Relaxed structures: I-4 ZnGa2S4(100) on P63mc AlN(11-20)

1 cell of ZnGa2S4(100) on 2 of AlN(11-20), with [010] along [1-100]; the film is strained by +1.8% and −3.8% in the plane and +1.5% along its normal. The learned potential PET-MAD placed the film on the substrate, for up to three pairs of terminations. DFT then relaxed up to 6 Å on each side of the interface, with the rest of the substrate held and the rest of the film rigid, and the same atoms of each slab alone.

The interface (48 Al, 14 Ga, 48 N, 28 S and 7 Zn atoms), relaxed in r2SCAN+rVV10:
145
Lattice="0 5.3721 0 -9.9436 0 0 0 0 51.2" pbc="T T F"
N -6.837 0.896 6.625
N -1.865 0.896 6.625
N -9.321 4.478 6.626
N -4.349 4.478 6.626
Al -5.074 0.734 6.797
Al -0.103 0.734 6.797
Al -7.559 4.64 6.794
Al -2.587 4.64 6.794
N -9.352 1.79 8.146
Al -7.456 1.804 8.109
N -4.381 1.79 8.146
Al -2.484 1.804 8.109
N -6.867 3.582 8.144
Al -4.971 3.568 8.108
N -1.895 3.582 8.144
Al 0.001 3.568 8.108
N -6.881 0.905 9.701
Al -4.981 0.891 9.721
N -1.909 0.905 9.701
Al -0.009 0.891 9.721
N -9.366 4.468 9.701
Al -7.466 4.482 9.72
N -4.394 4.468 9.701
Al -2.494 4.482 9.72
N -9.361 1.79 11.254
Al -7.466 1.794 11.256
N -4.389 1.79 11.254
Al -2.494 1.794 11.256
N -6.876 3.582 11.253
Al -4.98 3.579 11.255
N -1.904 3.582 11.253
Al -0.009 3.579 11.255
N -6.878 0.895 12.802
Al -4.98 0.895 12.802
N -1.906 0.895 12.802
Al -0.008 0.895 12.802
N -9.364 4.477 12.802
Al -7.466 4.477 12.802
N -4.392 4.477 12.802
Al -2.494 4.477 12.802
N -9.364 1.791 14.353
Al -7.466 1.791 14.353
N -4.392 1.791 14.353
Al -2.494 1.791 14.353
N -6.878 3.581 14.353
Al -4.98 3.581 14.353
N -1.906 3.581 14.353
Al -0.008 3.581 14.353
N -6.878 0.895 15.904
Al -4.98 0.895 15.904
N -1.906 0.895 15.904
Al -0.008 0.895 15.904
N -9.364 4.477 15.904
Al -7.466 4.477 15.904
N -4.392 4.477 15.904
Al -2.494 4.477 15.904
N -9.364 1.791 17.455
Al -7.466 1.791 17.455
N -4.392 1.791 17.455
Al -2.494 1.791 17.455
N -6.878 3.581 17.455
Al -4.98 3.581 17.455
N -1.906 3.581 17.455
Al -0.008 3.581 17.455
N -6.873 0.892 19.001
Al -4.973 0.893 19.015
N -1.908 0.899 19.012
Al -0.012 0.896 19.009
N -9.36 4.479 19
Al -7.462 4.475 19.009
N -4.392 4.472 19.009
Al -2.495 4.477 19.014
Al -7.46 1.787 20.54
Al -0.009 3.578 20.535
N -9.363 1.783 20.562
N -4.393 1.777 20.574
Al -2.494 1.795 20.572
N -6.878 3.58 20.558
Al -4.976 3.572 20.561
N -1.905 3.592 20.567
N -6.856 0.876 22.103
N -1.903 0.903 22.135
Al -0.015 0.882 22.145
N -9.346 4.483 22.099
Al -7.449 4.474 22.149
N -4.383 4.46 22.127
Al -4.954 0.876 22.171
Al -2.49 4.487 22.163
Al -7.552 1.932 23.438
Al -0.106 3.434 23.437
Al -5.036 3.436 23.545
N -9.318 1.802 23.635
Al -2.547 1.892 23.613
N -6.843 3.553 23.635
N -4.357 1.764 23.684
N -1.869 3.588 23.655
S -1.47 0.952 25.553
S -4.883 4.557 25.673
Ga -3.111 0.068 26.707
Zn -1.035 2.487 27.098
Ga -5.41 2.998 27.135
S -7.079 4.056 28.232
S -9.328 1.316 28.283
S -4.34 1.42 28.251
S -2.087 4.073 28.311
Zn -5.718 0.06 29.592
Ga -0.711 5.37 29.601
Ga -8.195 2.698 29.666
S -2.03 1.367 30.882
S -4.399 4.01 30.926
S -7.01 1.344 31.035
S -9.362 4.114 30.992
Ga -3.213 0.026 32.286
Ga -5.698 2.713 32.29
Zn -0.731 2.707 32.294
S -9.355 1.309 33.616
S -4.392 1.417 33.639
S -7.012 4.07 33.57
S -2.039 4.048 33.685
Zn -5.702 0.021 34.974
Ga -0.726 0.027 34.97
Ga -8.184 2.712 34.966
S -2.04 1.384 36.25
S -4.383 3.995 36.296
S -9.364 4.103 36.318
S -7.01 1.362 36.365
Ga -3.213 0.026 37.645
Ga -5.698 2.713 37.65
Zn -0.731 2.707 37.654
S -7.025 4.063 38.909
S -9.363 1.32 38.978
S -4.396 1.42 39.002
S -2.03 4.056 39.048
Zn -5.73 0 40.302
Ga -0.728 0.053 40.342
Ga -8.2 2.73 40.319
S -2.073 1.298 41.679
S -7.034 1.357 41.722
S -9.346 4.125 41.685
S -4.372 4.125 41.714
Ga -5.282 2.378 42.689
Zn -1.112 3.021 42.789
Ga -3.14 5.368 43.327
S -4.545 1.357 44.44
S -1.844 4.103 44.541

The strained slab of I-4 ZnGa2S4(100) alone (14 Ga, 28 S and 7 Zn atoms), relaxed in r2SCAN+rVV10:
49
Lattice="0 5.3721 0 -9.9436 0 0 0 0 33.6" pbc="T T F"
S -1.844 1.315 7.226
S -4.541 4.055 7.335
Ga -3.136 0.047 8.433
Zn -1.123 2.398 8.987
Ga -5.272 3.025 9.084
S -7.03 4.051 10.047
S -9.344 1.289 10.09
S -4.375 1.284 10.065
S -2.074 4.12 10.099
Ga -0.721 5.356 11.432
Zn -5.734 0.038 11.473
Ga -8.194 2.684 11.454
S -2.028 1.359 12.719
S -4.392 3.985 12.764
S -9.357 4.09 12.799
S -7.028 1.347 12.866
Ga -3.208 0.012 14.117
Ga -5.693 2.699 14.121
Zn -0.726 2.693 14.125
S -9.351 1.294 15.447
S -7.008 4.056 15.4
S -4.388 1.403 15.469
S -2.034 4.034 15.516
Zn -5.698 0.007 16.804
Ga -0.722 0.013 16.801
Ga -8.18 2.698 16.797
S -2.036 1.37 18.08
S -4.379 3.981 18.127
S -9.36 4.089 18.149
S -7.006 1.348 18.196
Ga -3.208 0.012 19.476
Ga -5.693 2.699 19.481
Zn -0.726 2.693 19.484
S -7.021 4.049 20.74
S -9.359 1.306 20.809
S -4.392 1.406 20.833
S -2.026 4.042 20.879
Ga -8.195 2.716 22.149
Zn -5.726 5.358 22.133
Ga -0.724 0.039 22.173
S -2.069 1.284 23.509
S -9.342 4.11 23.515
S -4.367 4.111 23.545
S -7.03 1.343 23.553
Ga -5.278 2.364 24.52
Zn -1.108 3.006 24.62
Ga -3.135 5.354 25.158
S -4.54 1.343 26.271
S -1.839 4.088 26.372
